Relaxed point defects in Pb5Zr2Ti3O15 (Pmm2)

Each is one defect in a periodic cell, named by the atoms that it adds and removes. Nearby atoms may have rearranged, and its site needn't be the most stable one. Unless it was free, the lattice is the bulk crystal's, which may come from another functional.

O in place of one Zr atom (O76Pb25Ti15Zr9, charge -2), loosely relaxed in r2SCAN:
125
Lattice="7.9721 0 -4.3555 3.986 0 8.711 3.986 -19.749 0" pbc="T T T"
O 9.948 -11.771 -2.902
O 9.941 -7.985 -2.912
O 7.935 -6.078 -2.852
O 7.962 -9.87 -2.842
O 7.928 -2.301 -2.811
O 11.856 -17.715 -2.709
O 9.927 -15.597 -2.75
O 5.864 -0.012 -2.674
Ti 9.954 -9.88 -2.461
Ti 5.945 -6.055 -2.466
Ti 9.98 -13.689 -2.406
Ti 9.963 -6.097 -2.443
Zr 5.981 -2.074 -2.414
Zr 9.886 -17.689 -2.296
O 6.039 -13.605 -0.731
O 5.968 -9.872 -0.712
O 9.959 -9.873 -0.701
O 5.956 -6.063 -0.702
O 9.96 -6.094 -0.679
Pb 12.589 -19.594 -0.645
O 5.962 -17.824 -0.624
O 9.938 -13.656 -0.643
O 5.959 -2.217 -0.458
O 2.017 -2.12 -0.455
O 9.907 -1.969 -0.514
O 9.567 -17.703 -0.307
Pb 3.971 -11.817 -0.063
Pb 7.947 -11.77 -0.066
Pb 3.979 -7.971 -0.077
Pb 7.97 -7.952 -0.059
Pb 11.963 -15.486 -0.014
Pb 11.936 -11.763 -0.034
Pb 4.042 -4.158 -0.034
Pb 7.975 -4.117 -0.025
Pb 4.185 -19.369 0.069
Pb 7.604 -19.408 0.098
Pb 7.817 -15.571 0.055
Pb 4.154 -15.869 0.18
O 5.975 -15.357 1.42
O 5.958 -11.735 1.434
O 5.983 -7.973 1.45
O 1.948 -4.263 1.445
O 13.914 -19.699 1.55
O 11.965 -17.567 1.451
O 9.863 -15.58 1.544
O 11.916 -13.71 1.505
O 9.981 -11.76 1.487
O 3.976 -9.863 1.514
O 7.969 -9.865 1.529
O 11.957 -9.864 1.536
O 9.974 -7.971 1.455
O 3.981 -6.098 1.537
O 7.985 -6.082 1.526
O 5.997 -4.217 1.483
O 10.004 -4.157 1.488
O 7.992 -2.258 1.521
O 3.951 -13.623 1.608
O 7.968 -13.591 1.578
O 3.988 -2.338 1.596
O 1.84 -0.161 1.616
O 9.731 -19.726 1.76
O 7.732 -17.682 1.807
Zr 1.991 -2.192 1.83
Zr 6.007 -2.01 1.753
Zr 9.976 -1.997 1.847
Zr 10.016 -17.681 1.859
Ti 9.925 -13.68 1.929
Ti 5.96 -9.859 1.902
Ti 9.946 -9.865 1.909
Ti 5.977 -6.058 1.917
Ti 9.969 -6.033 1.887
Zr 13.979 -17.692 1.983
Ti 5.945 -13.62 1.979
O 6.606 -17.294 2.693
O 13.925 -13.727 3.649
O 9.966 -13.663 3.694
O 5.97 -9.882 3.663
O 9.943 -9.858 3.669
O 5.974 -6.062 3.683
O 9.979 -6.062 3.652
O 5.934 -13.667 3.764
O 5.997 -2.094 3.787
O 9.868 -1.974 3.836
O 6.442 -18.165 3.851
O 9.816 -17.697 3.851
O 13.948 -17.745 3.923
Pb 4.343 -0.223 4.034
Pb 8.014 -15.585 4.318
Pb 7.966 -11.761 4.3
Pb 11.973 -11.779 4.277
Pb 3.972 -7.958 4.298
Pb 7.962 -7.954 4.279
Pb 11.941 -7.954 4.274
Pb 11.903 -4.173 4.323
Pb 4.047 -4.129 4.308
Pb 7.949 -4.053 4.261
Pb 8.192 -0.14 4.296
Pb 12.06 -15.565 4.351
O 11.955 -17.628 5.776
O 5.91 -15.597 5.762
O 10.054 -15.556 5.835
O 11.984 -13.648 5.843
O 9.96 -11.763 5.782
O 5.975 -7.982 5.803
O 9.94 -7.973 5.803
O 5.986 -4.164 5.844
O 9.885 -4.176 5.813
O 4.005 -2.167 5.806
O 7.959 -2.118 5.809
O 7.97 -13.683 5.898
O 5.957 -11.785 5.853
O 7.959 -9.882 5.866
O 3.997 -6.073 5.851
O 7.952 -6.092 5.864
O 5.947 -0.033 5.875
O 7.96 -17.364 6.026
Zr 9.953 -17.693 6.075
Ti 6.006 -13.714 6.245
Ti 9.983 -13.678 6.23
Ti 9.961 -9.869 6.24
Ti 5.987 -6.068 6.247
Ti 5.97 -9.874 6.259
Zr 5.98 -2.085 6.305
O 5.986 -9.864 8.019
O 5.963 -6.106 8.004

O in place of one Zr atom (O76Pb25Ti15Zr9, charge -4), loosely relaxed in r2SCAN:
125
Lattice="7.9721 0 -4.3555 3.986 0 8.711 3.986 -19.749 0" pbc="T T T"
O 8.026 -13.643 -2.866
O 9.988 -11.744 -2.868
O 9.962 -7.968 -2.886
O 11.969 -17.854 -2.76
O 9.987 -15.564 -2.831
O 7.983 -9.849 -2.806
O 7.953 -6.1 -2.817
O 7.972 -2.188 -2.778
O 5.839 -0.003 -2.704
Zr 9.945 -17.63 -2.515
Ti 5.965 -6.043 -2.454
Ti 9.993 -13.665 -2.438
Ti 9.969 -9.859 -2.438
Ti 9.969 -6.068 -2.412
Zr 5.999 -2.029 -2.424
O 5.831 -17.698 -0.733
O 6.019 -13.658 -0.697
O 9.937 -13.646 -0.675
O 5.976 -9.857 -0.679
O 9.973 -9.849 -0.679
O 5.95 -6.072 -0.69
Pb 12.308 -19.143 -0.627
O 9.983 -6.045 -0.64
O 9.973 -17.613 -0.497
O 2.025 -2.283 -0.455
O 5.938 -2.232 -0.459
O 9.946 -2.457 -0.44
Pb 7.785 -19.131 -0.19
Pb 3.979 -11.789 -0.06
Pb 3.992 -7.927 -0.052
Pb 7.949 -15.508 0.011
Pb 7.986 -11.77 -0.047
Pb 11.957 -11.782 0.007
Pb 7.973 -7.92 -0.032
Pb 4.029 -4.138 -0.032
Pb 8.011 -4.047 -0.042
Pb 11.965 -15.566 0.06
Pb 4.333 -15.891 0.156
O 2.045 -0.159 1.133
O 7.928 -17.471 1.421
O 13.814 -19.735 1.546
O 5.997 -11.72 1.461
O 9.97 -11.741 1.479
O 3.995 -9.844 1.534
O 7.977 -9.841 1.527
O 5.983 -7.954 1.451
O 9.981 -7.97 1.468
O 1.912 -4.242 1.505
O 9.686 -19.736 1.568
O 9.93 -15.532 1.567
O 6.054 -15.417 1.573
O 4.009 -13.603 1.617
O 7.992 -13.594 1.571
O 11.937 -13.626 1.582
O 11.966 -9.85 1.554
O 3.973 -6.085 1.573
O 7.997 -6.101 1.596
O 5.993 -4.217 1.555
O 10.043 -4.195 1.635
O 3.988 -2.447 1.649
O 7.954 -2.316 1.578
O 11.91 -17.537 1.663
O 13.871 -15.547 1.71
Zr 9.935 -17.732 1.813
Zr 5.967 -1.992 1.769
Zr 13.941 -17.669 1.922
Ti 9.959 -9.853 1.919
Ti 5.971 -9.832 1.906
Zr 2.015 -2.143 1.89
Zr 9.928 -1.986 1.873
Ti 9.971 -13.665 1.982
Ti 5.934 -13.582 1.994
Ti 5.998 -6.029 1.964
Ti 9.97 -6.044 1.961
O 2.305 -0.107 2.579
Pb 7.41 -16.198 3.425
O 10.031 -13.615 3.743
O 13.934 -13.61 3.733
O 9.961 -9.856 3.68
O 5.992 -9.848 3.666
O 5.999 -6.103 3.728
O 9.983 -6.11 3.73
O 9.766 -17.816 3.808
O 5.975 -13.653 3.768
O 5.991 -1.925 3.805
O 14.134 -17.743 3.931
O 9.902 -2.021 3.861
O 5.726 -17.457 4.088
Pb 12.046 -15.408 4.277
Pb 7.964 -11.794 4.329
Pb 11.964 -11.759 4.303
Pb 3.99 -7.942 4.328
Pb 7.966 -7.941 4.306
Pb 11.952 -7.93 4.31
Pb 3.875 -4.055 4.289
Pb 7.989 -4.079 4.293
Pb 11.956 -4.106 4.333
Pb 8.015 -0.151 4.348
Pb 4.266 -0.124 4.256
O 11.948 -17.666 5.74
O 7.921 -17.844 5.839
O 5.963 -11.75 5.829
O 10.004 -11.753 5.823
O 6.01 -7.978 5.833
O 9.952 -7.977 5.836
O 6.001 -4.157 5.842
O 9.945 -4.16 5.841
O 7.973 -2.152 5.811
O 10.042 -15.528 5.852
O 7.981 -9.896 5.895
O 4.005 -6.115 5.92
O 7.977 -6.068 5.867
O 3.996 -2.1 5.863
Zr 9.918 -17.545 5.961
O 7.978 -13.563 6.021
O 6.079 -0.03 5.953
Ti 9.897 -13.683 6.246
Ti 5.963 -6.037 6.249
Ti 6.065 -13.707 6.315
Ti 5.987 -9.869 6.276
Ti 9.97 -9.864 6.271
Zr 5.989 -2.096 6.321
O 6.011 -9.87 8.038
O 5.976 -6.063 8.014
Pb 8.053 -19.322 8.518

O in place of one Zr atom (O76Pb25Ti15Zr9, charge +1, atomic moments summing to 0.9 μB), loosely relaxed in r2SCAN:
125
Lattice="7.9721 0 -4.3555 3.986 0 8.711 3.986 -19.749 0" pbc="T T T"
O 10.105 -15.57 -2.957
O 11.845 -17.569 -2.868
O 10.002 -11.832 -2.858
O 9.941 -7.981 -2.854
O 9.939 -19.718 -2.784
O 7.966 -13.787 -2.789
O 7.976 -9.901 -2.816
O 7.993 -5.997 -2.783
O 7.981 -2.179 -2.737
Ti 9.972 -9.895 -2.453
Zr 5.98 -2.005 -2.451
Zr 9.852 -17.692 -2.421
Ti 9.881 -13.716 -2.413
Ti 5.975 -6.055 -2.42
Ti 9.965 -6.087 -2.417
O 5.258 -17.151 -0.822
O 5.655 -14.037 -0.742
O 9.973 -13.723 -0.659
O 9.946 -9.886 -0.691
O 6.015 -9.837 -0.653
O 9.993 -6.073 -0.655
O 5.952 -6.036 -0.652
O 10.033 -17.731 -0.476
O 5.91 -1.978 -0.455
O 10.065 -1.95 -0.499
O 2.072 -1.99 -0.344
Pb 11.899 -15.59 -0.091
Pb 3.944 -11.915 -0.092
Pb 8.03 -11.757 -0.055
Pb 11.979 -11.758 -0.057
Pb 3.982 -8.038 -0.054
Pb 4.006 -4.352 -0.11
Pb 7.92 -0.101 -0.083
Pb 8.056 -19.674 0.018
Pb 7.985 -7.994 -0.036
Pb 8.021 -4.181 -0.02
Pb 7.837 -15.851 0.12
Pb 4.291 -15.717 0.478
O 12.075 -17.606 1.277
O 8.139 -17.779 1.403
O 5.952 -11.778 1.412
O 10.001 -11.762 1.43
O 5.861 -19.57 1.495
O 10.011 -15.592 1.534
O 4.029 -13.761 1.499
O 11.977 -13.697 1.486
O 3.987 -9.862 1.547
O 7.991 -9.909 1.519
O 6.028 -7.971 1.496
O 9.952 -7.957 1.527
O 4.001 -6.129 1.517
O 5.878 -4.159 1.52
O 10.024 -4.156 1.475
O 7.995 -2.196 1.46
O 7.999 -13.623 1.589
O 11.966 -9.855 1.56
O 7.973 -5.995 1.554
O 2.16 -4.163 1.593
O 6.255 -0.01 1.597
O 9.899 -0.002 1.614
O 6.077 -15.487 1.658
O 3.993 -1.637 1.684
Zr 5.974 -2.103 1.84
Zr 10.067 -17.692 1.86
Zr 13.969 -17.685 1.941
Ti 9.99 -13.682 1.885
Ti 5.965 -9.876 1.891
Ti 9.976 -9.875 1.93
Ti 5.97 -6.073 1.938
Ti 9.962 -6.046 1.942
Zr 2.006 -2.177 1.864
Zr 9.977 -2.044 1.938
Ti 6.097 -13.606 1.996
O 5.998 -18.322 2.189
O 6.002 -18.464 3.49
O 14.004 -13.732 3.6
O 10.034 -13.587 3.637
O 5.992 -9.885 3.653
O 9.996 -9.915 3.693
O 5.955 -6.063 3.7
O 9.994 -5.99 3.707
O 6.009 -13.559 3.754
O 6.063 -1.939 3.849
O 10.205 -17.793 3.86
O 13.955 -17.69 3.88
O 9.94 -2.162 3.901
Pb 7.852 -15.585 4.127
Pb 3.948 -0.307 4.153
Pb 7.76 -0.19 4.217
Pb 11.988 -15.573 4.285
Pb 11.903 -11.816 4.326
Pb 7.971 -11.732 4.3
Pb 4.008 -7.971 4.333
Pb 11.945 -7.995 4.332
Pb 7.951 -7.973 4.354
Pb 4.015 -4.188 4.381
Pb 7.961 -4.098 4.363
Pb 11.814 -4.123 4.352
O 7.848 -17.709 5.436
O 9.839 -15.549 5.53
O 6.01 -15.621 5.713
O 7.945 -13.669 5.754
O 5.984 -11.753 5.872
O 9.978 -11.822 5.932
O 7.988 -9.855 5.934
O 5.99 -7.963 5.865
O 10 -7.96 5.85
O 4.003 -6.06 5.917
O 7.973 -6.056 5.923
O 9.933 -4.155 5.889
O 5.979 -4.134 5.936
O 4.024 -2.069 5.881
O 7.951 -2.124 5.86
Zr 9.843 -17.63 5.978
O 10.073 -19.708 6.051
O 11.865 -17.304 6.096
Ti 9.829 -13.784 6.213
Ti 5.978 -13.711 6.202
Ti 5.974 -9.882 6.324
Ti 9.974 -9.897 6.304
Ti 5.983 -6.044 6.317
Zr 5.992 -2.031 6.411
O 5.97 -9.874 8.084
O 6.03 -6.038 8.081
Pb 7.952 -19.255 8.654

O in place of one Zr atom (O76Pb25Ti15Zr9, charge -1, atomic moments summing to 0.9 μB), loosely relaxed in r2SCAN:
125
Lattice="7.9721 0 -4.3555 3.986 0 8.711 3.986 -19.749 0" pbc="T T T"
O 7.982 -13.664 -2.854
O 9.94 -11.774 -2.889
O 9.948 -7.981 -2.897
O 9.924 -15.59 -2.759
O 7.959 -9.868 -2.831
O 7.938 -6.082 -2.839
O 7.939 -2.251 -2.823
O 11.864 -17.68 -2.702
O 5.846 -0.004 -2.67
Ti 9.988 -13.695 -2.401
Ti 9.955 -9.881 -2.449
Ti 5.951 -6.058 -2.444
Ti 9.963 -6.092 -2.444
Zr 5.984 -2.068 -2.429
Zr 9.892 -17.689 -2.304
O 6.046 -13.591 -0.725
O 5.967 -9.871 -0.701
O 9.966 -9.871 -0.689
O 5.963 -6.066 -0.683
O 9.963 -6.073 -0.68
O 5.976 -17.837 -0.646
O 9.941 -13.669 -0.637
O 2.055 -2.079 -0.469
O 5.984 -2.134 -0.468
O 9.894 -1.997 -0.514
Pb 8.495 -0.094 -0.465
O 9.538 -17.703 -0.32
Pb 3.97 -11.816 -0.056
Pb 7.951 -11.751 -0.059
Pb 3.982 -7.979 -0.065
Pb 7.973 -7.952 -0.05
Pb 7.633 -19.54 0.019
Pb 7.82 -15.523 -0.005
Pb 11.999 -15.468 -0.042
Pb 11.935 -11.757 -0.027
Pb 4.038 -4.174 -0.036
Pb 7.992 -4.122 -0.022
Pb 4.227 -19.374 0.126
Pb 4.162 -15.863 0.174
O 11.97 -17.612 1.414
O 5.991 -15.359 1.398
O 1.943 -4.255 1.433
O 13.887 -19.706 1.494
O 9.84 -15.593 1.539
O 11.92 -13.724 1.511
O 9.989 -11.761 1.497
O 5.963 -11.735 1.451
O 3.973 -9.865 1.528
O 7.97 -9.861 1.538
O 11.957 -9.855 1.538
O 5.977 -7.966 1.463
O 9.975 -7.963 1.464
O 3.984 -6.071 1.533
O 7.985 -6.078 1.531
O 6.018 -4.194 1.477
O 9.981 -4.146 1.501
O 8.002 -2.15 1.478
O 3.956 -13.624 1.614
O 7.97 -13.588 1.567
O 3.994 -2.334 1.57
O 1.895 -0.161 1.632
O 9.663 -19.725 1.711
Zr 10.039 -17.686 1.81
Zr 2.001 -2.184 1.821
Zr 6.003 -2.009 1.754
O 7.628 -17.708 1.868
Ti 9.918 -13.685 1.92
Ti 5.958 -9.857 1.912
Ti 9.95 -9.863 1.916
Ti 5.982 -6.048 1.911
Ti 9.967 -6.036 1.899
Zr 9.995 -2.016 1.882
Zr 13.968 -17.69 2.002
Ti 5.95 -13.623 1.97
O 6.617 -17.304 2.709
O 6.371 -18.139 3.724
O 9.944 -13.68 3.688
O 13.923 -13.709 3.654
O 5.971 -9.879 3.672
O 9.945 -9.854 3.675
O 9.976 -6.059 3.662
O 5.975 -6.042 3.676
O 9.852 -17.711 3.805
O 5.934 -13.69 3.754
O 5.991 -2.053 3.787
O 13.935 -17.732 3.93
O 9.877 -1.975 3.851
Pb 4.362 -0.219 4.058
Pb 12.059 -15.573 4.341
Pb 8.075 -15.503 4.341
Pb 11.978 -11.775 4.283
Pb 7.961 -11.741 4.301
Pb 3.969 -7.961 4.302
Pb 7.962 -7.954 4.289
Pb 11.942 -7.961 4.287
Pb 4.038 -4.152 4.307
Pb 11.902 -4.189 4.336
Pb 7.954 -4.098 4.283
Pb 8.169 -0.139 4.297
O 11.952 -17.598 5.763
O 5.923 -15.613 5.797
O 9.993 -15.559 5.833
O 9.955 -11.76 5.786
O 5.973 -7.974 5.814
O 9.936 -7.97 5.819
O 5.982 -4.165 5.836
O 9.908 -4.176 5.826
O 4.009 -2.142 5.795
O 7.963 -2.129 5.797
O 7.935 -17.497 5.898
O 7.967 -13.677 5.887
O 5.95 -11.787 5.856
O 7.955 -9.88 5.874
O 3.991 -6.056 5.86
O 7.956 -6.076 5.872
O 5.995 -0.039 5.863
Zr 9.955 -17.701 6.064
Ti 9.998 -13.658 6.238
Ti 6 -13.709 6.254
Ti 5.966 -9.873 6.266
Ti 9.963 -9.864 6.251
Ti 5.984 -6.069 6.259
Zr 5.988 -2.095 6.288
O 5.98 -9.866 8.025
O 5.963 -6.097 8.014

O in place of one Ti atom (O76Pb25Ti14Zr10, charge -2, atomic moments summing to 1.7 μB), loosely relaxed in r2SCAN:
125
Lattice="7.9721 0 -4.3555 3.986 0 8.711 3.986 -19.749 0" pbc="T T T"
O 11.957 -17.669 -2.924
O 9.95 -15.602 -2.914
O 7.974 -2.052 -2.915
O 9.996 -19.743 -2.775
O 9.872 -11.834 -2.807
O 7.929 -9.872 -2.847
O 9.874 -7.916 -2.808
O 7.966 -5.983 -2.835
Zr 9.965 -17.67 -2.48
Ti 6.021 -6.007 -2.47
Zr 5.974 -2.064 -2.481
Ti 9.957 -13.7 -2.41
Ti 9.9 -9.873 -2.405
Ti 9.972 -6.044 -2.399
O 5.991 -9.881 -0.755
O 5.997 -13.806 -0.713
O 6.008 -5.904 -0.715
O 9.979 -13.765 -0.641
O 10.049 -9.882 -0.638
O 9.999 -5.997 -0.631
O 6.061 -17.753 -0.527
O 9.994 -17.635 -0.517
O 6.025 -2.167 -0.523
O 2.015 -2.014 -0.515
O 9.991 -2.04 -0.518
Pb 7.799 -19.698 -0.084
Pb 7.947 -15.584 -0.051
Pb 11.917 -15.627 -0.051
Pb 7.878 -4.139 -0.054
Pb 11.969 -19.736 -0.047
Pb 3.967 -15.534 -0.047
Pb 11.834 -11.839 -0.043
Pb 3.999 -4.166 -0.047
Pb 4.124 -11.682 0.062
Pb 7.807 -11.649 0.116
Pb 4.117 -8.057 0.065
Pb 7.814 -8.099 0.114
O 11.963 -17.684 1.443
O 3.679 -9.871 1.353
O 12.042 -9.878 1.422
O 5.97 -7.771 1.446
O 3.987 -2.082 1.447
O 7.973 -17.697 1.457
O 5.992 -15.623 1.454
O 10.001 -15.615 1.52
O 11.979 -13.751 1.524
O 5.964 -11.973 1.466
O 10.08 -11.826 1.541
O 8.227 -9.878 1.541
O 10.068 -7.93 1.538
O 1.959 -4.143 1.477
O 5.985 -4.13 1.494
O 10.056 -4.13 1.54
O 7.976 -2.094 1.455
O 2.033 -0.002 1.534
O 6.031 -0.002 1.474
O 9.914 -0.001 1.473
O 3.96 -13.781 1.592
O 8 -13.76 1.603
O 3.959 -5.974 1.606
O 8.004 -5.983 1.62
Zr 5.965 -17.68 1.867
Zr 9.957 -17.696 1.863
Zr 13.958 -17.686 1.87
Ti 9.94 -13.724 1.933
Ti 10.031 -9.875 1.945
Ti 9.929 -6.026 1.933
Zr 1.994 -2.074 1.87
Zr 9.962 -2.065 1.867
Zr 5.97 -2.045 1.861
Ti 5.972 -13.733 1.985
Ti 5.967 -6.018 1.998
O 5.407 -9.836 3.014
O 13.942 -13.716 3.643
O 9.965 -13.732 3.702
O 10.048 -9.872 3.729
O 9.971 -6.034 3.702
O 10.002 -17.797 3.831
O 13.96 -17.788 3.834
O 5.969 -17.693 3.833
O 6.013 -13.777 3.763
O 6.378 -9.885 3.78
O 5.986 -6 3.774
O 5.984 -1.981 3.832
O 10.011 -1.936 3.832
Pb 11.885 -19.723 4.274
Pb 7.931 -15.605 4.301
Pb 11.981 -15.6 4.29
Pb 8.065 -11.878 4.318
Pb 12.005 -11.783 4.298
Pb 12.015 -7.959 4.3
Pb 3.859 -7.906 4.316
Pb 8.072 -7.871 4.325
Pb 3.964 -4.169 4.312
Pb 11.997 -4.158 4.287
Pb 7.949 -4.124 4.313
Pb 3.951 -0.032 4.279
Pb 11.829 -0.028 4.268
O 7.977 -17.783 5.804
O 11.966 -17.665 5.788
O 9.937 -15.633 5.809
O 7.99 -13.724 5.843
O 6.001 -11.782 5.796
O 9.971 -11.819 5.829
O 6.01 -7.976 5.812
O 9.957 -7.928 5.844
O 7.982 -6.001 5.849
O 9.971 -4.125 5.775
O 7.98 -2.09 5.798
O 3.995 -1.954 5.813
O 6.036 -15.62 5.879
O 11.949 -13.783 5.873
O 7.986 -9.883 5.885
O 4.006 -6.029 5.864
O 5.972 -4.132 5.851
O 6.077 -0.004 5.896
Zr 9.964 -17.689 6.216
Ti 5.967 -13.692 6.234
Ti 9.992 -13.736 6.246
Ti 9.957 -9.875 6.189
Ti 5.973 -6.062 6.235
Zr 5.986 -2.064 6.232
Ti 5.991 -9.877 6.287
O 5.834 -9.882 8.024
O 5.954 -6.026 7.998

O in place of one Ti atom (O76Pb25Ti14Zr10, charge -4), loosely relaxed in r2SCAN:
125
Lattice="7.9721 0 -4.3555 3.986 0 8.711 3.986 -19.749 0" pbc="T T T"
O 11.943 -17.658 -2.92
O 9.989 -7.971 -2.875
O 9.826 -15.639 -2.82
O 9.911 -11.745 -2.842
O 7.977 -9.824 -2.806
O 7.988 -6.065 -2.83
O 7.99 -2.286 -2.841
O 6.188 -0.031 -2.716
Ti 5.98 -6.055 -2.454
Zr 5.986 -2.066 -2.497
Zr 9.957 -17.683 -2.44
Ti 9.918 -13.716 -2.437
Ti 9.961 -9.867 -2.403
Ti 9.964 -6.057 -2.439
O 6.055 -13.875 -0.794
O 5.971 -9.785 -0.691
O 6.001 -6.06 -0.69
O 9.94 -6.039 -0.675
O 10.003 -13.741 -0.647
O 9.948 -9.858 -0.645
O 10.007 -17.802 -0.463
O 6.07 -17.678 -0.526
O 2.024 -2.236 -0.514
O 9.997 -2.184 -0.497
O 6.038 -2.089 -0.518
Pb 7.922 -19.64 -0.055
Pb 11.975 -15.382 -0.098
Pb 3.857 -11.858 -0.054
Pb 12.118 -11.873 -0.123
Pb 3.912 -4.106 -0.077
Pb 7.75 -0.072 -0.073
Pb 7.742 -15.464 -0.047
Pb 8.071 -11.889 -0.007
Pb 4.005 -7.986 -0.041
Pb 7.954 -7.981 -0.048
Pb 7.976 -4.152 -0.048
Pb 4.231 -15.419 0.091
O 5.973 -11.712 1.068
O 3.75 -13.683 1.472
O 9.932 -11.761 1.536
O 7.954 -9.863 1.545
O 5.965 -7.952 1.456
O 9.958 -7.969 1.484
O 4.002 -6.061 1.539
O 7.968 -6.095 1.525
O 2.025 -4.201 1.486
O 6.042 -4.173 1.515
O 9.891 -4.181 1.513
O 3.978 -2.224 1.451
O 7.97 -2.007 1.502
O 2.041 -0.064 1.537
O 5.857 -0.07 1.461
O 10.208 -0.067 1.542
O 11.958 -18.139 1.64
O 7.971 -17.788 1.551
O 6.057 -15.728 1.575
O 8.187 -13.789 1.554
O 11.919 -13.615 1.572
O 3.99 -9.893 1.572
O 11.964 -9.843 1.559
O 10.164 -15.643 1.685
Zr 13.965 -17.676 1.772
O 13.702 -15.664 1.824
Zr 5.932 -17.774 1.912
Zr 9.975 -17.658 1.858
Ti 5.992 -9.878 1.941
Ti 9.987 -9.869 1.901
Ti 5.971 -6.059 1.909
Ti 9.963 -6.066 1.913
Zr 1.986 -2.089 1.889
Zr 5.952 -2.101 1.892
Zr 9.983 -2.063 1.863
Ti 10.047 -13.676 1.993
O 6.06 -11.75 2.513
Pb 7.482 -15.151 3.447
O 13.806 -13.635 3.68
O 9.955 -9.856 3.669
O 5.991 -6.103 3.678
O 9.969 -6.073 3.674
O 10.05 -17.952 3.846
O 13.919 -17.986 3.825
O 10.009 -13.654 3.785
O 5.971 -9.577 3.761
O 5.904 -17.645 3.899
O 5.911 -2.069 3.858
O 10.077 -1.989 3.853
Pb 15.688 -19.638 4.147
Pb 11.942 -19.499 4.084
Pb 12.094 -15.437 4.16
O 5.836 -13.892 4.199
Pb 8.079 -19.694 4.321
Pb 11.994 -11.765 4.29
Pb 8.02 -11.691 4.345
Pb 4.052 -7.984 4.284
Pb 7.936 -7.96 4.272
Pb 11.942 -7.949 4.317
Pb 7.97 -4.16 4.336
Pb 3.963 -4.106 4.308
Pb 11.985 -4.089 4.287
O 10.136 -15.63 5.819
O 11.947 -13.639 5.818
O 6.008 -11.735 5.82
O 9.989 -7.954 5.814
O 6.034 -4.19 5.793
O 9.956 -4.183 5.81
O 7.987 -2.177 5.833
O 11.976 -17.975 5.864
O 7.983 -17.739 5.853
O 9.958 -11.764 5.879
O 7.979 -9.828 5.877
O 5.975 -7.931 5.898
O 7.983 -6.058 5.882
O 3.985 -6.025 5.912
O 4.004 -2.323 5.865
O 7.971 -13.723 5.991
O 5.82 -0.044 5.975
Ti 9.952 -13.778 6.131
Zr 9.96 -17.626 6.199
Ti 6.068 -13.753 6.199
Zr 5.998 -2.061 6.226
Ti 5.965 -9.857 6.26
Ti 9.979 -9.869 6.276
Ti 5.968 -6.037 6.28
O 5.997 -9.884 8.028
O 6.001 -6.007 8.046

O in place of one Ti atom (O76Pb25Ti14Zr10, charge -1, atomic moments summing to 0.9 μB), loosely relaxed in r2SCAN:
125
Lattice="7.9721 0 -4.3555 3.986 0 8.711 3.986 -19.749 0" pbc="T T T"
O 9.905 -7.94 -2.961
O 11.955 -17.678 -2.926
O 9.958 -15.594 -2.896
O 7.952 -9.853 -2.852
O 7.986 -2.102 -2.912
O 7.964 -13.775 -2.832
O 9.881 -11.821 -2.76
O 8.002 -6.03 -2.816
O 6.004 -0.003 -2.764
Zr 9.959 -17.675 -2.469
Ti 9.974 -9.842 -2.454
Ti 6.088 -6.016 -2.503
Zr 5.982 -2.057 -2.514
Ti 9.96 -13.694 -2.381
O 6.022 -9.896 -0.788
O 5.999 -13.792 -0.723
O 10.199 -9.659 -0.679
O 10.325 -6.287 -0.719
O 6.034 -5.871 -0.744
O 9.976 -13.771 -0.615
O 6.039 -17.747 -0.52
O 9.975 -17.628 -0.506
O 6.066 -2.273 -0.54
O 1.993 -2.11 -0.511
O 9.987 -1.968 -0.516
Pb 7.82 -19.673 -0.086
Pb 12.007 -19.741 -0.062
Pb 11.874 -11.807 -0.059
Pb 4.199 -8.117 -0.065
Pb 4.062 -4.113 -0.118
Pb 7.813 -4.077 -0.085
Pb 7.946 -15.562 -0.048
Pb 11.902 -15.628 -0.041
Pb 3.956 -15.54 -0.033
Pb 4.133 -11.728 0.034
Pb 7.886 -8.081 0.041
Pb 7.766 -11.639 0.112
O 3.726 -9.895 1.292
O 6.013 -7.777 1.311
O 11.965 -17.657 1.447
O 12.003 -9.794 1.446
O 3.992 -6.019 1.429
O 4 -2.045 1.429
O 7.969 -17.762 1.467
O 6.002 -15.626 1.48
O 9.975 -15.621 1.534
O 11.973 -13.757 1.512
O 5.963 -11.963 1.466
O 10.097 -11.797 1.536
O 8.222 -9.85 1.513
O 10.089 -4.165 1.523
O 5.974 -4.145 1.514
O 7.979 -2.153 1.452
O 1.981 -0.014 1.475
O 6.077 -0.017 1.469
O 9.868 -0.014 1.523
O 3.962 -13.77 1.605
O 7.998 -13.738 1.597
O 10.049 -7.919 1.575
O 1.991 -4.174 1.578
O 7.997 -6 1.663
Ti 2.109 -6.1 1.843
Zr 5.966 -17.682 1.875
Zr 9.962 -17.711 1.857
Zr 13.955 -17.689 1.884
Ti 9.942 -13.718 1.922
Ti 5.927 -6.062 1.933
Zr 2.01 -2.095 1.872
Zr 9.968 -2.09 1.884
Zr 5.975 -2.045 1.886
Ti 5.969 -13.726 1.991
Ti 9.997 -9.901 1.979
Ti 9.87 -6.002 2.003
O 5.183 -9.29 3.207
O 13.932 -13.707 3.636
O 9.958 -13.716 3.688
O 5.718 -6.181 3.711
O 5.967 -17.771 3.839
O 10.035 -17.847 3.834
O 13.958 -17.749 3.848
O 6.01 -13.75 3.768
O 9.991 -9.879 3.762
O 9.944 -6.022 3.764
O 6.131 -9.771 3.921
O 6.003 -1.965 3.851
O 9.971 -2.047 3.85
Pb 11.822 -19.662 4.259
Pb 15.868 -19.728 4.301
Pb 7.939 -15.571 4.304
Pb 11.992 -15.598 4.296
Pb 8.008 -11.835 4.285
Pb 12.04 -11.804 4.303
Pb 12.026 -7.971 4.261
Pb 8.039 -7.911 4.332
Pb 3.986 -4.248 4.282
Pb 8 -4.091 4.331
Pb 12.041 -4.119 4.303
Pb 3.885 -0.053 4.267
Pb 3.849 -7.875 4.554
O 7.975 -17.823 5.814
O 11.964 -17.636 5.801
O 9.913 -15.627 5.801
O 7.973 -13.693 5.827
O 5.943 -11.768 5.797
O 9.96 -11.812 5.814
O 9.933 -7.936 5.833
O 5.884 -4.162 5.823
O 9.974 -4.145 5.761
O 7.973 -2.214 5.847
O 3.985 -1.908 5.836
O 6.049 -15.621 5.871
O 7.957 -9.868 5.892
O 5.942 -7.945 5.874
O 3.985 -6.093 5.885
O 7.937 -6.003 5.859
O 6.153 -0.013 5.965
Zr 9.957 -17.688 6.22
Ti 5.96 -13.7 6.226
Ti 9.985 -13.723 6.233
Ti 10.008 -9.886 6.151
Zr 5.97 -2.071 6.229
Ti 6.023 -9.881 6.289
Ti 6.032 -6.039 6.298
O 5.834 -9.928 8.028
O 5.971 -5.974 8.059
